Relaxed structures: P-6m2 WC(11-20) on R-3m CdCl2(0001)

6 cells of WC(11-20) on 7 of CdCl2(0001), with [1-10-3] along [41-50]; the film is strained by +3.5% and +1.0% in the plane and −1.3% along its normal. The learned potential PET-MAD placed the film on the substrate, for up to three pairs of terminations. DFT then relaxed up to 6 Å on each side of the interface, with the rest of the substrate held and the rest of the film rigid, and the same atoms of each slab alone.

The interface (48 C, 28 Cd, 56 Cl and 48 W atoms), relaxed in r2SCAN+rVV10:
180
Lattice="-1.9201 9.977 0 -7.6803 -6.6513 0 0 0 46.08" pbc="T T F"
Cl -7.683 -2.219 6.602
Cl -3.843 -2.219 6.602
Cl -5.763 1.107 6.602
Cl -1.923 1.107 6.602
Cl -7.683 4.432 6.602
Cl -3.843 4.432 6.602
Cl -1.923 7.758 6.602
Cd -5.762 -3.326 8.045
Cd -7.682 -0.001 8.045
Cd -3.842 -0.001 8.045
Cd -0.002 -0.001 8.045
Cd -5.762 3.325 8.045
Cd -1.922 3.325 8.045
Cd -3.842 6.65 8.045
Cl -7.683 -4.435 9.481
Cl -5.763 -1.109 9.481
Cl -1.923 -1.109 9.481
Cl -7.683 2.217 9.481
Cl -3.843 2.217 9.481
Cl -5.763 5.542 9.481
Cl -1.923 5.542 9.481
Cl -5.76 -3.326 12.443
Cl -7.68 0 12.443
Cl -3.84 0 12.443
Cl 0 0 12.443
Cl -5.76 3.326 12.443
Cl -1.92 3.326 12.443
Cl -3.84 6.651 12.443
Cd -7.68 -4.434 13.882
Cd -5.76 -1.109 13.882
Cd -1.92 -1.109 13.882
Cd -7.68 2.217 13.882
Cd -3.84 2.217 13.882
Cd -5.76 5.543 13.882
Cd -1.92 5.543 13.882
Cl -7.68 -2.217 15.321
Cl -3.84 -2.217 15.321
Cl -5.76 1.109 15.321
Cl -1.92 1.109 15.321
Cl -7.68 4.434 15.321
Cl -3.84 4.434 15.321
Cl -1.92 7.76 15.321
Cl -7.68 -4.434 18.235
Cl -5.76 -1.109 18.235
Cl -1.92 -1.109 18.235
Cl -7.68 2.217 18.235
Cl -3.84 2.217 18.235
Cl -5.76 5.543 18.235
Cl -1.92 5.543 18.235
Cd -7.68 -2.217 19.674
Cd -3.84 -2.217 19.674
Cd -5.76 1.109 19.674
Cd -1.92 1.109 19.674
Cd -7.68 4.434 19.674
Cd -3.84 4.434 19.674
Cd -1.92 7.76 19.674
Cl -5.76 -3.326 21.113
Cl -7.68 0 21.113
Cl -3.84 0 21.113
Cl 0 0 21.113
Cl -5.76 3.326 21.113
Cl -1.92 3.326 21.113
Cl -3.84 6.651 21.113
Cl -7.731 -2.161 23.865
Cl -7.647 4.595 23.934
Cl -2.034 7.835 23.942
Cl -5.608 1.084 24.128
Cl -2.147 1.119 24.263
Cl -3.93 4.534 24.305
Cl -3.475 -2.277 24.837
Cd -7.786 0.092 25.161
Cd -0.019 0.059 25.189
Cd -5.801 -3.163 25.324
Cd -5.87 3.337 25.402
Cd -1.98 3.477 25.445
Cd -3.894 0.053 25.976
Cl -7.713 -4.235 26.725
Cl -7.901 2.224 26.688
Cl -5.989 -1.082 26.896
Cl -1.629 5.555 27.001
Cl -4.129 2.496 27.263
Cl -6.421 5.19 27.306
Cd -4.257 6.691 27.288
Cl -1.813 -0.119 27.664
W -1.422 5.524 29.634
W -3.371 7.779 29.65
W -7.205 -3.329 29.674
C -3.505 -2.076 29.73
W -3.378 0.016 29.703
W -5.255 2.21 29.661
W -7.196 4.458 29.651
C -7.294 -5.399 29.759
C -5.402 0.154 29.756
C -7.28 2.386 29.774
C -1.565 3.472 29.754
C -3.5 5.71 29.755
C -5.508 -3.814 30.991
C -7.444 -1.586 30.976
W -5.205 -1.598 30.989
C -1.652 -0.467 30.993
W -7.12 0.623 30.989
C -3.58 1.743 30.986
W -1.347 1.73 30.995
W -9.028 2.832 30.989
C -5.506 3.954 30.99
W -3.268 3.962 30.983
W -5.2 6.159 31.004
C -1.668 7.265 30.972
C -3.591 -2.151 32.446
C -5.519 0.07 32.448
W -3.274 0.068 32.449
W -5.195 2.288 32.449
C -1.675 3.393 32.449
W -3.269 7.825 32.448
C -7.431 -5.477 32.454
W -7.118 -3.258 32.452
C -7.431 2.285 32.451
W -7.116 4.501 32.455
C -3.59 5.604 32.451
W -1.355 5.611 32.453
C -5.514 -3.812 33.89
C -7.431 -1.594 33.889
W -5.202 -1.598 33.876
C -1.673 -0.489 33.886
W -7.119 0.619 33.876
C -3.594 1.732 33.888
W -1.359 1.725 33.876
W -9.038 2.835 33.875
C -5.511 3.948 33.891
W -3.279 3.943 33.879
W -5.199 6.16 33.878
C -1.674 7.275 33.888
C -7.439 -5.479 35.323
W -7.118 -3.261 35.329
C -3.599 -2.153 35.323
C -5.519 0.064 35.323
W -3.278 0.064 35.329
C -7.439 2.281 35.323
W -5.198 2.281 35.329
C -1.679 3.39 35.323
W -7.118 4.499 35.329
C -3.599 5.607 35.323
W -1.358 5.607 35.329
W -3.278 7.824 35.329
W -5.188 -1.589 36.75
W -7.108 0.628 36.75
W -1.348 1.736 36.75
W -9.028 2.845 36.75
W -3.268 3.954 36.75
W -5.188 6.171 36.75
C -5.515 -3.813 36.752
C -7.435 -1.596 36.752
C -1.675 -0.488 36.752
C -3.595 1.73 36.752
C -5.515 3.947 36.752
C -1.675 7.272 36.752
C -7.418 -5.46 38.211
W -7.114 -3.256 38.24
C -3.578 -2.135 38.211
C -5.498 0.083 38.211
W -3.274 0.07 38.24
C -7.418 2.3 38.211
W -5.194 2.287 38.24
C -1.658 3.408 38.211
W -7.114 4.504 38.24
C -3.578 5.625 38.211
W -1.354 5.613 38.24
W -3.274 7.83 38.24
C -5.408 -3.723 39.488
W -5.288 -1.673 39.487
C -7.328 -1.505 39.488
C -1.568 -0.397 39.488
W -7.208 0.545 39.487
W -1.448 1.653 39.487
C -3.488 1.82 39.488
W -9.128 2.762 39.487
W -3.368 3.87 39.487
C -5.408 4.037 39.488
W -5.288 6.087 39.487
C -1.568 7.363 39.488

The strained slab of P-6m2 WC(11-20) alone (48 C and 48 W atoms), relaxed in r2SCAN+rVV10:
96
Lattice="-1.9201 9.977 0 -7.6803 -6.6513 0 0 0 23.04" pbc="T T F"
W -7.205 -3.309 6.612
W -3.365 0.017 6.612
W -5.285 2.234 6.612
W -7.205 4.451 6.612
W -1.445 5.559 6.612
W -3.365 7.776 6.612
C -7.324 -5.357 6.651
C -3.484 -2.031 6.651
C -5.404 0.186 6.651
C -7.324 2.403 6.651
C -1.564 3.512 6.651
C -3.484 5.729 6.651
C -5.498 -3.772 7.91
C -7.418 -1.555 7.91
W -5.201 -1.571 7.91
C -1.658 -0.447 7.91
W -7.122 0.646 7.91
C -3.578 1.77 7.91
W -1.361 1.754 7.91
W -9.042 2.863 7.91
C -5.498 3.987 7.91
W -3.281 3.972 7.91
W -5.201 6.189 7.91
C -1.658 7.313 7.91
C -7.437 -5.452 9.371
W -7.116 -3.235 9.371
C -3.596 -2.126 9.371
C -5.516 0.091 9.371
W -3.275 0.091 9.371
C -7.437 2.308 9.371
W -5.196 2.308 9.371
C -1.676 3.417 9.371
W -7.116 4.525 9.371
C -3.596 5.634 9.371
W -1.355 5.634 9.371
W -3.276 7.851 9.371
C -5.516 -3.79 10.808
C -7.436 -1.573 10.808
W -5.202 -1.576 10.795
C -1.676 -0.464 10.808
W -7.122 0.641 10.795
W -1.362 1.749 10.795
C -3.596 1.753 10.808
W -9.042 2.858 10.795
C -5.516 3.97 10.808
W -3.282 3.966 10.795
W -5.202 6.184 10.795
C -1.676 7.295 10.808
C -7.441 -5.456 12.242
W -7.12 -3.238 12.248
C -3.601 -2.13 12.242
C -5.521 0.087 12.242
W -3.28 0.087 12.248
C -7.441 2.304 12.242
W -5.2 2.304 12.248
C -1.681 3.413 12.242
W -7.12 4.522 12.248
C -3.601 5.63 12.242
W -1.36 5.63 12.248
W -3.28 7.847 12.248
C -5.517 -3.79 13.67
C -7.438 -1.573 13.67
W -5.19 -1.566 13.668
C -1.677 -0.465 13.67
W -7.11 0.651 13.668
C -3.597 1.753 13.67
W -1.35 1.759 13.668
W -9.03 2.868 13.668
C -5.518 3.97 13.67
W -3.27 3.977 13.668
W -5.19 6.194 13.668
C -1.677 7.295 13.67
C -7.42 -5.437 15.13
C -3.58 -2.111 15.13
C -5.5 0.106 15.13
C -7.42 2.323 15.13
C -1.66 3.431 15.13
C -3.58 5.648 15.13
W -7.117 -3.232 15.159
W -3.276 0.093 15.159
W -5.197 2.31 15.159
W -7.117 4.527 15.159
W -1.356 5.636 15.159
W -3.276 7.853 15.159
C -5.41 -3.7 16.407
W -5.29 -1.65 16.406
C -7.33 -1.482 16.407
C -1.57 -0.374 16.407
W -7.21 0.568 16.406
W -1.45 1.676 16.406
C -3.49 1.843 16.407
W -9.13 2.785 16.406
W -3.37 3.893 16.406
C -5.41 4.06 16.407
W -5.29 6.11 16.406
C -1.57 7.386 16.407
